Relaxed structures from a DFT study of these cases:
- an O vacancy near the interface of amorphous SiO2 on amorphous InGaZnO4
- an O vacancy with added 2 H near the interface of amorphous SiO2 on amorphous InGaZnO4

They can include metastable forms and reference structures, such as a clean host or a free molecule. Learned potentials proposed many of the starting structures, and made any amorphous part.

A periodic cell (Ga20H2In20O149Si35Zn20, charge +4), relaxed in r2SCAN:
246
Lattice="11 0 0 0 11 0 0 0 26.3236" pbc="T T T"
O 6.858 4.624 0.01
Si 9.373 10.16 0.1
O 7.702 10.151 0.189
O 4.602 10.392 0.332
O 6.745 1.994 0.401
Zn 8.787 2.182 0.417
Zn 0.553 5.85 0.448
O 9.93 0.633 0.544
O 1.644 7.51 0.53
Ga 6.262 0.253 0.688
O 1.95 2.504 0.662
O 4.633 3.792 0.657
O 1.849 10.406 0.695
In 5.466 5.898 0.989
O 9.669 6.058 1.042
O 10.057 9.106 1.134
O 6.823 7.519 1.155
In 0.823 0.985 1.606
Ga 0.939 8.814 1.837
O 9.161 3.332 1.935
Zn 2.935 3.765 1.872
In 8.786 7.623 1.983
O 1.148 4.886 2.144
Zn 4.474 9.779 2.429
O 6.138 0.104 2.48
O 4.389 5.721 2.726
Ga 10.698 3.868 2.756
O 2.593 8.748 2.795
O 10.904 7.638 3.121
O 0.558 10.45 3.108
O 3.494 0.274 3.238
Zn 7.986 2.608 3.192
O 0.474 2.26 3.252
O 6.238 3.15 3.488
O 3.496 3.14 3.587
Zn 3.626 7.309 3.612
O 8.232 8.741 3.715
Zn 0.895 6.095 3.779
Zn 7.424 10.506 3.82
In 5.032 1.495 3.886
Ga 5.46 4.756 3.88
O 7.012 5.902 3.937
O 5.058 8.631 3.965
Ga 2.208 10.245 4.024
O 8.599 1.076 4.19
O 10.303 4.79 4.389
Zn 6.665 7.72 4.538
In 10.667 0.883 4.679
O 2.437 6.423 4.907
In 10.046 8.459 4.86
Ga 2.59 2.477 5.026
O 6.184 0.235 5.204
O 1.772 0.854 5.305
In 8.453 5.372 5.317
O 4.829 5.007 5.622
O 2.592 9.298 5.591
Zn 4.988 9.652 5.689
O 10.783 10.097 5.822
O 4.287 2.213 5.905
O 7.44 3.662 6.13
O 1.77 3.8 6.068
Zn 10.832 3.861 6.186
Ga 3.049 5.14 6.221
O 0.268 7.271 6.207
O 8.655 7.38 6.162
In 7.84 1.443 6.267
O 10.058 2.086 6.328
Ga 2.013 7.765 6.426
O 6.101 8.105 6.506
Ga 5.547 3.699 6.785
O 8.157 10.51 7.076
In 1.885 10.681 7.131
O 9.542 5.08 7.232
O 3.132 6.601 7.397
O 4.255 10.336 7.365
Ga 4.469 1.159 7.525
Zn 5.248 6.694 7.537
Ga 7.595 8.755 7.451
O 6.109 2.024 7.6
Ga 10.131 6.929 7.628
Zn 9.973 10.151 7.594
O 3.771 4.064 7.902
O 2.715 1.374 8.114
Ga 8.059 4.21 8.117
O 6.294 5.038 8.054
Zn 10.33 1.855 8.345
O 1.798 8.79 8.261
O 0.298 0.181 8.485
O 8.442 2.394 8.476
O 9.312 8.43 8.46
Ga 2.32 3.074 8.573
O 0.517 3.407 8.801
O 0.383 6.341 8.957
O 6.841 9.082 9.168
O 4.594 7.628 9.271
In 4.853 9.727 9.324
Ga 6.816 1.667 9.351
O 5.069 0.818 9.531
In 2.379 7.074 9.459
Zn 4.747 4.305 9.658
Ga 10.699 4.817 9.707
O 8.822 4.911 9.812
H 5.312 7.29 9.858
Zn 1.083 9.756 9.909
O 6.43 3.358 10.196
O 3.153 3.042 10.308
In 8.539 9.563 10.31
O 7.724 0.526 10.534
O 3.084 10.152 10.624
O 3.471 5.638 10.697
O 10.461 10.194 10.879
In 3.531 1.155 11.033
Ga 7.349 4.815 10.966
O 6.254 6.259 11.015
O 1.579 8.05 11.272
O 0.472 4.901 11.414
H 7.401 7.498 11.406
O 9.746 2.284 11.516
Zn 2.313 4.18 11.594
O 8.162 8.036 11.738
Ga 10.675 0.731 11.852
Ga 4.663 6.391 11.947
O 1.425 1.35 11.98
In 7.742 2.019 12.01
O 5.646 1.673 12.193
O 4.649 8.213 12.364
Zn 10.363 3.767 12.62
O 7.639 4.076 12.635
In 0.605 6.737 12.592
In 2.782 9.31 12.641
O 3.676 0.41 13.195
O 4.693 5.118 13.321
O 2.462 6.415 13.402
O 9.676 10.779 13.405
O 2.474 3.764 13.518
Zn 8.677 7.535 13.518
Si 5.199 0.919 13.555
O 10.113 5.523 13.637
O 10.475 8.21 13.645
O 6.187 10.548 13.708
O 1.24 10.189 13.81
Ga 5.516 8.791 13.898
In 1.859 1.674 14.011
O 10.821 2.52 14.089
Si 3.192 5.135 14.068
Si 10.729 9.739 14.149
O 8.155 1.932 14.226
In 6.229 3.764 14.221
Zn 7.938 10.998 14.412
O 6.899 7.716 14.453
O 5.327 1.999 14.729
O 3.936 9.002 14.803
Si 9.516 2.421 15.04
Si 9.845 5.354 15.255
O 9.15 3.921 15.548
O 6.477 5.219 15.552
O 3.44 5.385 15.621
O 8.776 6.554 15.583
Si 7.131 6.635 15.732
O 10.264 9.829 15.719
O 2.289 1.851 15.932
O 0.206 5.507 16.084
O 9.821 1.392 16.241
Si 4.001 9.542 16.353
O 5.364 10.448 16.387
O 7.904 10.7 16.475
O 2.696 10.376 16.745
Si 9.551 10.872 16.734
O 4.5 3.561 17.076
O 6.655 7.341 17.082
Si 2.482 0.931 17.223
Si 3.658 4.928 17.159
Si 6.505 0.042 17.359
O 4.243 8.338 17.37
O 6.325 1.633 17.534
Si 0.652 5.392 17.652
O 2.158 4.8 17.765
Si 5.327 7.345 18.037
O 3.778 1.322 18.133
Si 4.982 2.398 18.078
O 4.571 5.924 18.057
O 1.189 1.024 18.168
O 0.594 6.899 18.245
O 9.956 10.659 18.251
O 10.597 4.443 18.425
O 6.573 10.328 18.789
Si 10.917 0.705 19.084
O 10.01 2.017 19.309
O 5.338 3.049 19.508
O 5.87 7.899 19.464
O 2.597 7.96 19.625
Si 10.336 3.534 19.747
Si 1.106 7.331 19.715
Si 5.914 9.457 19.993
O 4.359 9.817 20.259
O 0.151 8.434 20.413
O 0.377 0.058 20.465
O 3.139 4.156 20.452
O 0.678 3.468 20.646
O 9.093 4.116 20.621
O 1.17 6.003 20.624
Si 4.697 3.872 20.734
Si 3.329 8.723 20.857
O 5.388 5.328 20.95
Si 1.736 4.579 21.113
Si 0.64 9.712 21.301
O 6.683 9.732 21.372
O 2.199 9.514 21.691
O 4.05 7.593 21.774
O 4.859 3.007 22.086
Si 5.057 6.384 22.133
Si 8.782 4.014 22.203
O 7.468 3.132 22.511
O 6.46 7.037 22.567
O 1.907 4.703 22.716
O 10.853 9.844 22.682
O 6.074 0.887 22.896
O 10.13 3.455 22.906
O 8.575 5.478 22.902
O 8.9 8.125 22.867
Si 6.758 10.428 22.851
Si 6.068 2.486 23.014
O 8.348 10.689 23.095
Si 7.911 6.914 23.222
O 4.395 5.527 23.367
Si 9.458 9.562 23.385
Si 2.932 5.055 23.903
O 6.106 9.526 24.013
O 5.74 2.943 24.546
Si 10.55 3.473 24.463
O 0.696 2.35 24.707
O 2.961 3.7 24.819
O 2.412 6.343 24.765
O 7.722 6.929 24.852
O 9.76 9.598 24.976
O 2.95 0.932 25.143
O 10.896 4.934 25.128
O 2.91 9.105 25.084
O 9.1 3.204 25.204
Si 2.186 2.38 25.365
In 6.353 8.415 25.649
In 8.746 5.28 25.723
Si 2.843 7.592 25.71
Si 3.07 10.498 25.926
Si 5.911 3.299 26.103
O 4.411 7.332 26.181

A periodic cell (Ga20H2In20O149Si35Zn20, charge +3, net moment 1 μB), relaxed in r2SCAN:
246
Lattice="11 0 0 0 11 0 0 0 26.3236" pbc="T T T"
O 6.88 4.587 -0.001
Si 9.306 10.144 0.11
O 7.613 10.031 0.187
O 4.616 10.32 0.283
O 6.698 1.949 0.388
O 9.764 0.601 0.5
Zn 0.496 5.829 0.497
O 1.554 7.518 0.496
Zn 8.814 2.192 0.583
O 4.628 3.821 0.56
Ga 6.255 0.217 0.69
O 2.091 2.569 0.693
O 1.927 10.449 0.767
In 5.429 5.852 0.919
O 9.609 6.022 1.031
O 6.737 7.474 1.177
O 9.99 9.083 1.166
Ga 0.866 8.856 1.807
Zn 3.001 3.952 1.89
In 8.725 7.579 1.968
In 1.759 1.097 2.13
O 9.057 3.293 2.153
O 1.086 4.842 2.183
Zn 4.466 9.57 2.384
O 6.051 10.951 2.473
O 4.299 5.534 2.669
Ga 10.666 3.773 2.828
O 2.548 8.572 2.78
O 10.86 7.596 3.119
O 0.632 10.399 3.121
O 3.42 0.06 3.202
O 6.039 3.019 3.195
O 0.491 2.228 3.418
O 3.182 2.668 3.369
Zn 7.877 2.614 3.471
Zn 3.567 7.131 3.613
O 8.152 8.615 3.749
Ga 5.527 4.659 3.789
Zn 0.81 6.045 3.805
Zn 7.374 10.392 3.789
In 4.979 1.344 3.858
O 7.005 5.807 3.946
O 4.986 8.462 3.99
Ga 2.188 9.969 4.08
O 8.539 0.92 4.214
O 10.276 4.736 4.464
In 10.613 0.731 4.622
Zn 6.605 7.598 4.582
O 2.384 6.283 4.933
In 9.98 8.317 4.863
Ga 2.499 2.334 5.046
O 6.122 0.072 5.208
O 1.744 0.673 5.321
In 8.367 5.218 5.409
O 4.76 4.776 5.468
O 7.337 3.337 5.642
O 2.607 9.132 5.647
Zn 4.953 9.497 5.733
O 4.242 2.063 5.815
O 10.666 9.975 5.815
O 1.78 3.655 6.171
Zn 10.799 3.729 6.162
Ga 3.078 5.025 6.223
O 0.222 7.157 6.223
O 8.607 7.281 6.218
In 7.823 1.278 6.282
O 10.041 1.944 6.317
Ga 1.974 7.621 6.47
Ga 5.627 3.595 6.649
O 6.045 7.979 6.614
In 1.86 10.578 7.149
O 9.476 4.936 7.261
O 8.042 10.408 7.306
O 3.15 6.481 7.41
Ga 7.618 8.584 7.419
O 4.235 10.235 7.401
Ga 4.461 1.062 7.47
O 6.079 1.954 7.584
Zn 9.935 10.043 7.599
O 6.502 5.003 7.696
Ga 10.102 6.798 7.652
Zn 5.196 6.657 7.824
O 3.861 3.955 7.854
O 2.718 1.288 8.082
O 1.734 8.695 8.238
Zn 10.315 1.766 8.321
Ga 8.066 4.155 8.335
O 8.409 2.32 8.448
O 0.26 0.079 8.483
Ga 2.315 3.008 8.453
O 9.274 8.315 8.513
O 0.514 3.296 8.796
O 0.382 6.222 8.934
O 6.802 8.846 9.311
Ga 6.779 1.597 9.364
In 4.669 9.621 9.395
In 2.35 6.991 9.452
O 4.457 7.573 9.513
O 5.064 0.7 9.569
Zn 4.667 4.128 9.672
Ga 10.765 4.702 9.739
H 6.645 7.967 9.721
O 8.898 4.836 9.913
Zn 1.077 9.683 9.923
O 6.469 3.442 10.019
O 3.111 2.959 10.241
In 8.657 9.589 10.334
O 7.734 0.48 10.539
O 3.496 5.52 10.651
O 2.953 10.123 10.689
O 6.519 6.359 10.919
In 3.461 1.101 11.048
Ga 7.382 4.788 11.017
O 10.541 10.219 10.955
O 1.508 7.971 11.222
O 0.525 4.844 11.435
H 7.59 7.456 11.437
Ga 4.787 6.63 11.46
O 9.783 2.254 11.55
Zn 2.369 4.122 11.58
O 8.298 8.076 11.765
Ga 10.761 0.737 11.95
O 1.454 1.495 12.053
O 5.712 1.762 12.149
In 7.815 1.945 12.086
O 4.71 8.336 12.26
Zn 10.422 3.732 12.646
O 7.607 4.021 12.644
In 0.551 6.702 12.579
In 2.731 9.121 12.686
O 4.726 5.432 13.14
O 3.705 0.535 13.196
O 9.719 10.757 13.45
Si 5.234 1.023 13.514
O 2.574 3.965 13.512
O 2.408 6.678 13.475
O 10.101 5.49 13.63
Zn 8.717 7.636 13.579
O 10.534 8.2 13.733
O 6.216 10.642 13.683
Ga 5.553 8.869 13.812
O 1.283 10.187 13.79
Si 3.277 5.399 13.963
In 1.977 1.836 14.05
O 10.877 2.549 14.15
In 6.059 3.944 14.087
O 8.239 1.891 14.249
Si 10.791 9.739 14.197
Zn 7.971 10.982 14.449
O 6.932 7.83 14.454
O 5.339 2.123 14.677
O 3.984 9.038 14.755
Si 9.553 2.433 15.082
Si 9.832 5.36 15.25
O 6.474 5.298 15.487
O 3.58 5.499 15.537
O 9.158 3.929 15.58
O 8.777 6.583 15.557
Si 7.132 6.703 15.698
O 10.347 9.862 15.772
O 2.246 1.941 16.001
O 0.189 5.545 16.078
O 9.864 1.422 16.301
Si 4.045 9.591 16.3
O 5.412 10.487 16.346
O 7.953 10.707 16.497
O 2.747 10.444 16.68
Si 9.6 10.896 16.769
O 4.528 3.611 17.02
Si 3.708 4.994 17.072
O 6.678 7.392 17.065
Si 2.508 0.968 17.239
Si 6.535 0.078 17.342
O 4.262 8.394 17.333
O 6.362 1.673 17.486
Si 0.68 5.427 17.628
O 2.199 4.862 17.656
Si 5.022 2.452 18.022
O 4.596 5.971 18.017
Si 5.341 7.395 18.005
O 3.826 1.367 18.109
O 1.254 0.974 18.242
O 0.622 6.933 18.229
O 9.981 10.671 18.292
O 10.663 4.464 18.441
O 6.56 10.378 18.778
Si 10.946 0.707 19.13
O 10.055 2.039 19.312
O 5.871 7.939 19.438
O 5.39 3.099 19.451
O 2.619 8 19.617
Si 1.137 7.349 19.703
Si 10.379 3.554 19.76
Si 5.922 9.489 19.983
O 4.372 9.848 20.282
O 3.16 4.118 20.408
O 0.175 8.429 20.427
O 0.348 0.061 20.53
O 1.225 5.997 20.572
O 0.71 3.465 20.668
Si 4.723 3.871 20.697
O 9.152 4.138 20.657
O 5.369 5.342 20.925
Si 3.343 8.746 20.867
Si 1.779 4.579 21.091
Si 0.64 9.702 21.341
O 6.722 9.738 21.343
O 2.208 9.525 21.705
O 4.057 7.602 21.771
O 4.906 2.99 22.034
Si 5.059 6.386 22.123
Si 8.818 3.989 22.238
O 7.504 3.089 22.474
O 6.481 7.017 22.511
O 1.949 4.733 22.683
O 10.862 9.789 22.73
Si 6.769 10.399 22.843
O 6.092 0.863 22.881
O 8.914 8.073 22.859
Si 6.098 2.462 22.986
O 10.139 3.417 22.972
O 8.563 5.435 22.972
O 8.358 10.64 23.11
Si 7.897 6.893 23.232
O 4.415 5.534 23.368
Si 9.456 9.504 23.421
Si 2.948 5.05 23.898
O 6.085 9.468 23.957
O 5.772 2.941 24.504
Si 10.553 3.435 24.539
O 0.717 2.338 24.774
O 2.97 3.678 24.772
O 2.407 6.331 24.753
O 7.66 6.924 24.852
O 9.703 9.486 25.011
O 10.906 4.923 25.144
O 2.839 9.101 25.075
O 2.976 0.927 25.157
O 9.12 3.18 25.303
Si 2.214 2.375 25.399
In 8.735 5.268 25.677
Si 2.777 7.589 25.707
In 6.297 8.424 25.659
Si 3.069 10.481 25.922
Si 5.93 3.268 26.073
O 4.338 7.343 26.215

A periodic cell (Ga20H2In20O149Si35Zn20, charge +3, net moment 1 μB), relaxed in r2SCAN:
246
Lattice="11 0 0 0 11 0 0 0 26.3236" pbc="T T T"
O 6.883 4.585 0.018
Si 9.301 10.153 0.111
O 7.608 10.029 0.189
O 4.611 10.319 0.294
O 6.693 1.949 0.401
O 9.749 0.605 0.529
Zn 0.481 5.818 0.532
O 1.547 7.51 0.505
Zn 8.813 2.208 0.62
O 4.624 3.829 0.563
Ga 6.255 0.216 0.7
O 2.084 2.583 0.702
O 1.919 10.454 0.776
In 5.425 5.853 0.92
O 9.59 6.021 1.042
O 6.736 7.474 1.18
O 9.987 9.081 1.161
Ga 0.856 8.865 1.804
Zn 3 3.958 1.899
In 8.722 7.586 1.978
In 1.752 1.107 2.135
O 9.064 3.266 2.217
O 1.059 4.843 2.233
Zn 4.455 9.573 2.386
O 6.046 10.948 2.483
O 4.311 5.537 2.684
O 2.522 8.573 2.788
Ga 10.647 3.781 2.917
O 10.831 7.6 3.137
O 0.618 10.418 3.119
O 3.409 0.054 3.211
O 6.019 3.023 3.18
O 3.172 2.66 3.355
O 0.524 2.248 3.489
Zn 7.854 2.64 3.535
Zn 3.536 7.125 3.608
Ga 5.536 4.659 3.809
Zn 0.766 6.049 3.848
O 8.133 8.613 3.766
Zn 7.357 10.399 3.818
In 4.966 1.348 3.86
O 7.02 5.784 4.035
O 4.966 8.448 3.981
Ga 2.168 9.972 4.088
O 8.524 0.919 4.252
O 10.226 4.748 4.55
In 10.601 0.727 4.633
Zn 6.584 7.586 4.571
O 2.364 6.282 4.937
In 9.95 8.294 4.886
Ga 2.435 2.336 5.013
O 6.09 0.065 5.221
O 1.736 0.652 5.332
O 4.753 4.775 5.482
O 7.285 3.305 5.614
In 8.289 5.195 5.6
O 2.571 9.115 5.649
Zn 4.936 9.479 5.72
O 4.195 2.069 5.79
O 10.634 9.964 5.815
O 1.772 3.659 6.17
Ga 3.066 5.015 6.212
O 0.196 7.15 6.249
In 7.856 1.308 6.322
O 10.062 1.954 6.316
Zn 10.775 3.767 6.254
O 8.594 7.291 6.273
Ga 1.951 7.608 6.486
O 6.037 7.974 6.599
Ga 5.604 3.586 6.673
In 1.845 10.565 7.161
O 8.042 10.415 7.337
Ga 4.429 1.035 7.387
O 9.428 4.945 7.417
O 3.132 6.458 7.407
Ga 7.601 8.589 7.428
O 4.208 10.213 7.383
O 6.048 1.905 7.549
Zn 9.939 10.026 7.609
O 6.516 5.01 7.687
Ga 10.085 6.792 7.696
Zn 5.194 6.64 7.814
O 3.907 3.942 7.878
O 2.722 1.274 8.087
O 1.73 8.689 8.248
Zn 10.312 1.778 8.327
O 8.415 2.323 8.402
O 0.252 0.083 8.48
Ga 2.367 3 8.473
O 9.27 8.323 8.556
Ga 7.916 4.134 8.666
O 0.556 3.297 8.768
O 0.42 6.226 8.928
Ga 6.718 1.541 9.307
O 6.783 8.857 9.263
In 4.631 9.606 9.388
In 2.38 6.97 9.454
O 4.452 7.572 9.461
O 5.03 0.649 9.597
Zn 4.79 4.065 9.729
Ga 10.81 4.697 9.716
H 6.664 7.978 9.702
Zn 1.053 9.639 9.95
O 6.577 3.349 9.952
O 8.975 4.878 10.072
O 3.159 2.941 10.251
In 8.592 9.72 10.283
O 7.731 0.581 10.512
O 3.602 5.5 10.624
O 2.925 10.073 10.709
O 6.576 6.5 10.826
O 10.499 10.222 10.919
In 3.399 1.06 11.044
O 1.503 7.916 11.199
O 0.632 4.836 11.387
O 9.812 2.294 11.486
Ga 7.99 5.59 11.527
Ga 4.864 6.596 11.48
H 7.174 8.054 11.542
Zn 2.478 4.151 11.574
In 7.773 2.292 11.841
Ga 10.707 0.738 11.946
O 7.775 8.716 11.945
O 1.425 1.454 12.05
O 5.737 1.904 12.155
O 4.736 8.325 12.225
Zn 10.617 3.664 12.608
In 0.546 6.666 12.576
O 7.579 4.225 12.656
In 2.748 8.992 12.709
O 4.746 5.474 13.147
O 3.729 0.643 13.168
Zn 8.612 7.589 13.329
O 9.771 10.789 13.42
Si 5.268 1.113 13.488
O 2.596 3.999 13.504
O 2.421 6.713 13.468
O 10.263 5.365 13.644
O 10.416 8.174 13.59
O 6.206 10.715 13.646
Ga 5.623 8.925 13.747
O 1.288 10.036 13.764
In 2.018 1.846 14.036
Si 3.298 5.432 13.967
O 8.273 1.979 14.103
O 10.932 2.509 14.126
In 6.102 3.972 14.118
Si 10.767 9.676 14.136
Zn 7.988 0.083 14.289
O 6.939 7.828 14.431
O 5.361 2.166 14.694
O 4.028 9.06 14.688
Si 9.57 2.425 15.011
Si 9.879 5.332 15.241
O 6.465 5.328 15.521
O 3.58 5.517 15.54
O 8.807 6.543 15.486
O 9.207 3.902 15.579
Si 7.179 6.718 15.676
O 10.311 9.786 15.706
O 2.267 1.935 15.988
O 0.215 5.548 16.096
O 9.864 1.371 16.197
Si 4.068 9.592 16.246
O 5.411 10.513 16.307
O 7.938 10.717 16.417
O 2.762 10.428 16.639
Si 9.582 10.856 16.685
O 4.527 3.617 17.023
Si 3.73 5.012 17.076
O 6.748 7.415 17.053
Si 2.524 0.947 17.216
Si 6.547 0.09 17.292
O 4.304 8.384 17.264
O 6.37 1.683 17.464
Si 0.697 5.429 17.642
O 2.226 4.892 17.677
Si 5.027 2.448 18.011
O 4.643 5.985 17.999
Si 5.391 7.408 17.965
O 3.837 1.354 18.091
O 1.263 0.941 18.212
O 0.612 6.933 18.243
O 9.975 10.66 18.212
O 10.688 4.455 18.452
O 6.57 10.387 18.735
Si 10.936 0.679 19.072
O 10.067 2.024 19.273
O 5.391 3.084 19.449
O 5.885 7.959 19.409
O 2.616 8.004 19.604
Si 1.142 7.337 19.71
Si 10.389 3.529 19.754
Si 5.929 9.509 19.946
O 4.374 9.86 20.245
O 3.159 4.084 20.413
O 0.313 0.027 20.479
O 0.175 8.398 20.455
O 1.25 5.98 20.568
O 0.707 3.443 20.681
Si 4.727 3.862 20.692
O 9.159 4.104 20.658
Si 3.348 8.762 20.841
O 5.355 5.343 20.911
Si 1.782 4.557 21.093
Si 0.636 9.698 21.326
O 6.713 9.762 21.319
O 2.212 9.547 21.677
O 4.066 7.622 21.752
O 4.919 2.996 22.039
Si 5.056 6.395 22.104
Si 8.825 3.983 22.239
O 7.514 3.084 22.493
O 6.486 7.014 22.49
O 1.948 4.723 22.686
O 10.866 9.803 22.722
Si 6.767 10.4 22.828
O 6.089 0.863 22.899
O 8.918 8.077 22.87
Si 6.103 2.463 22.995
O 10.14 3.42 22.992
O 8.57 5.438 22.961
O 8.356 10.642 23.093
Si 7.897 6.894 23.221
O 4.41 5.55 23.357
Si 9.46 9.516 23.413
Si 2.949 5.054 23.893
O 6.093 9.456 23.942
O 5.774 2.947 24.513
Si 10.552 3.437 24.559
O 0.718 2.341 24.788
O 2.974 3.684 24.777
O 2.407 6.332 24.754
O 7.647 6.917 24.842
O 9.705 9.515 25.007
O 2.83 9.102 25.088
O 2.976 0.933 25.174
O 10.905 4.926 25.165
O 9.122 3.181 25.331
Si 2.216 2.385 25.407
In 8.73 5.275 25.675
Si 2.77 7.586 25.713
In 6.297 8.423 25.652
Si 3.064 10.483 25.931
Si 5.93 3.27 26.083
O 4.332 7.347 26.226

A periodic cell (Ga20H2In20O149Si35Zn20, charge +2), relaxed in r2SCAN:
246
Lattice="11 0 0 0 11 0 0 0 26.3236" pbc="T T T"
O 6.881 4.579 0.014
Si 9.296 10.137 0.111
O 7.604 10.014 0.184
O 4.617 10.314 0.284
O 6.691 1.936 0.389
O 9.739 0.597 0.499
Zn 0.491 5.815 0.539
O 1.547 7.511 0.504
Zn 8.806 2.197 0.632
O 4.624 3.822 0.56
Ga 6.252 0.206 0.701
O 2.109 2.579 0.704
O 1.928 10.461 0.775
In 5.42 5.838 0.932
O 9.601 6.016 1.05
O 6.746 7.448 1.173
O 9.982 9.077 1.168
Ga 0.858 8.858 1.82
Zn 2.988 3.954 1.929
In 8.726 7.572 1.992
In 1.772 1.11 2.148
O 9.016 3.292 2.198
O 1.057 4.838 2.226
Zn 4.466 9.558 2.405
O 6.049 10.926 2.478
O 4.298 5.521 2.686
O 2.537 8.569 2.781
Ga 10.615 3.787 2.893
O 10.839 7.596 3.134
O 0.631 10.402 3.113
O 3.424 0.042 3.217
O 5.989 3.006 3.154
O 0.461 2.223 3.398
O 3.146 2.635 3.374
Zn 7.84 2.657 3.55
Zn 3.533 7.116 3.622
Ga 5.528 4.638 3.813
O 8.125 8.59 3.765
Zn 7.364 10.382 3.817
In 4.976 1.328 3.884
Zn 0.759 6.033 3.861
O 7.005 5.771 4.041
O 4.966 8.428 3.998
Ga 2.174 9.966 4.09
O 8.521 0.91 4.234
O 10.209 4.763 4.511
In 10.606 0.729 4.604
Zn 6.581 7.569 4.601
O 2.357 6.292 4.94
In 9.944 8.277 4.887
Ga 2.475 2.331 5.069
O 6.095 0.022 5.21
O 1.734 0.656 5.323
O 7.285 3.272 5.547
O 4.739 4.754 5.48
In 8.237 5.178 5.647
O 2.554 9.117 5.651
Zn 4.929 9.469 5.739
O 4.213 2.054 5.82
O 10.586 9.973 5.786
O 1.775 3.69 6.131
Zn 10.789 3.798 6.206
Ga 3.063 5.03 6.224
In 7.902 1.305 6.308
O 10.108 1.972 6.271
O 0.191 7.162 6.253
O 8.576 7.286 6.271
Ga 1.943 7.621 6.509
O 6.02 7.955 6.63
Ga 5.59 3.562 6.675
In 1.866 10.587 7.173
O 9.477 4.929 7.373
O 3.113 6.462 7.418
Ga 7.593 8.573 7.436
O 4.168 10.211 7.382
O 8.023 10.408 7.373
Ga 4.44 1.03 7.472
O 6.087 1.877 7.487
O 6.594 4.975 7.599
Zn 9.945 10.031 7.595
Ga 10.08 6.772 7.692
O 3.968 3.98 7.924
Zn 5.186 6.613 7.865
O 2.713 1.331 8.085
Zn 10.392 1.821 8.285
O 8.469 2.294 8.324
O 1.715 8.709 8.26
O 0.257 0.091 8.453
O 9.266 8.323 8.539
Ga 2.454 3.043 8.601
Ga 7.923 4.08 8.666
O 0.623 3.316 8.835
O 0.381 6.234 8.944
Ga 6.758 1.478 9.217
O 6.779 8.81 9.301
In 4.608 9.598 9.406
O 5.031 0.64 9.495
In 2.315 6.994 9.479
O 4.41 7.58 9.461
Ga 10.773 4.701 9.741
H 6.628 7.947 9.738
Zn 4.92 4.236 9.848
O 6.62 3.227 9.907
O 8.936 4.861 10.031
Zn 1.075 9.687 10.005
In 8.604 9.713 10.21
O 3.275 2.986 10.332
O 7.737 0.566 10.447
O 6.208 5.873 10.55
O 3.395 5.576 10.677
O 2.963 10.118 10.757
O 10.492 10.283 10.905
In 3.5 1.096 11.121
O 1.464 7.968 11.223
O 0.536 4.852 11.431
O 9.746 2.3 11.513
Ga 7.854 5.666 11.46
Ga 4.782 6.585 11.458
Zn 2.372 4.151 11.585
In 7.679 2.284 11.758
Ga 10.699 0.784 11.964
O 1.431 1.479 12.049
O 5.623 1.773 12.083
O 7.845 9.187 12.099
O 4.774 8.316 12.192
Zn 10.412 3.728 12.637
O 7.558 4.185 12.583
In 0.475 6.698 12.598
H 8.426 9.81 12.579
In 2.754 8.97 12.748
Zn 8.47 7.472 12.873
O 4.706 5.504 13.15
O 3.671 0.659 13.286
O 9.701 10.795 13.427
Si 5.223 1.128 13.521
O 2.556 4.038 13.522
O 2.376 6.749 13.489
O 10.24 8.158 13.523
O 10.253 5.372 13.722
Ga 5.71 8.925 13.686
O 1.207 9.944 13.737
O 6.176 10.759 13.726
In 1.982 1.939 14.04
Si 3.265 5.465 13.972
O 10.896 2.517 14.11
In 6.155 4.061 14.099
Si 10.676 9.62 14.1
O 8.251 2.037 14.171
Zn 7.927 0.182 14.412
O 7.048 7.859 14.371
O 5.382 2.258 14.642
O 4.099 9.05 14.66
Si 9.573 2.444 15.051
Si 9.893 5.357 15.314
O 6.486 5.419 15.5
O 3.558 5.55 15.546
Si 7.248 6.795 15.65
O 9.252 3.908 15.669
O 8.858 6.546 15.68
O 10.277 9.751 15.692
O 2.233 2 16.004
O 0.276 5.54 16.118
O 9.896 1.351 16.205
Si 4.088 9.611 16.207
O 5.426 10.53 16.338
O 2.785 10.478 16.549
O 7.948 10.733 16.467
Si 9.604 10.835 16.685
O 4.553 3.652 17.013
O 6.723 7.531 16.987
Si 3.752 5.046 17.071
Si 2.535 0.972 17.183
Si 6.553 0.113 17.322
O 4.261 8.424 17.269
O 6.385 1.711 17.461
O 2.271 4.918 17.726
Si 0.733 5.431 17.66
Si 5.392 7.462 17.921
Si 5.038 2.474 17.993
O 4.681 6.021 17.976
O 3.851 1.376 18.059
O 1.306 0.905 18.219
O 10.016 10.632 18.21
O 0.616 6.931 18.27
O 10.73 4.447 18.471
O 6.569 10.443 18.78
Si 10.971 0.658 19.064
O 10.104 2.006 19.263
O 5.39 3.095 19.442
O 5.888 7.99 19.38
O 2.617 8.003 19.629
Si 1.144 7.333 19.733
Si 10.415 3.509 19.755
Si 5.927 9.523 19.954
O 4.373 9.867 20.271
O 3.167 4.091 20.434
O 0.335 0.019 20.484
O 0.178 8.392 20.483
O 1.249 5.977 20.595
O 0.722 3.428 20.701
Si 4.736 3.864 20.692
O 9.174 4.07 20.653
O 5.368 5.343 20.917
Si 3.353 8.761 20.86
Si 1.786 4.553 21.11
Si 0.644 9.697 21.342
O 6.714 9.746 21.333
O 2.217 9.539 21.705
O 4.079 7.621 21.764
O 4.936 2.989 22.032
Si 5.066 6.391 22.11
Si 8.838 3.967 22.235
O 7.528 3.067 22.496
O 6.494 7.01 22.502
O 1.948 4.718 22.702
O 10.866 9.813 22.733
Si 6.766 10.387 22.838
O 6.091 0.854 22.904
O 8.58 5.43 22.932
O 8.928 8.069 22.86
Si 6.112 2.455 22.996
O 10.148 3.411 23
O 8.354 10.631 23.108
Si 7.913 6.88 23.217
O 4.416 5.543 23.359
Si 9.461 9.505 23.419
Si 2.957 5.05 23.902
O 6.09 9.445 23.951
O 5.778 2.945 24.509
Si 10.559 3.435 24.567
O 0.729 2.343 24.795
O 2.987 3.679 24.777
O 2.416 6.33 24.759
O 7.67 6.903 24.838
O 9.702 9.484 25.011
O 2.834 9.099 25.09
O 2.984 0.929 25.165
O 10.908 4.926 25.168
O 9.131 3.175 25.339
Si 2.229 2.381 25.413
In 8.734 5.262 25.697
Si 2.774 7.586 25.72
In 6.304 8.405 25.656
Si 3.07 10.482 25.933
Si 5.929 3.262 26.082
O 4.336 7.34 26.231
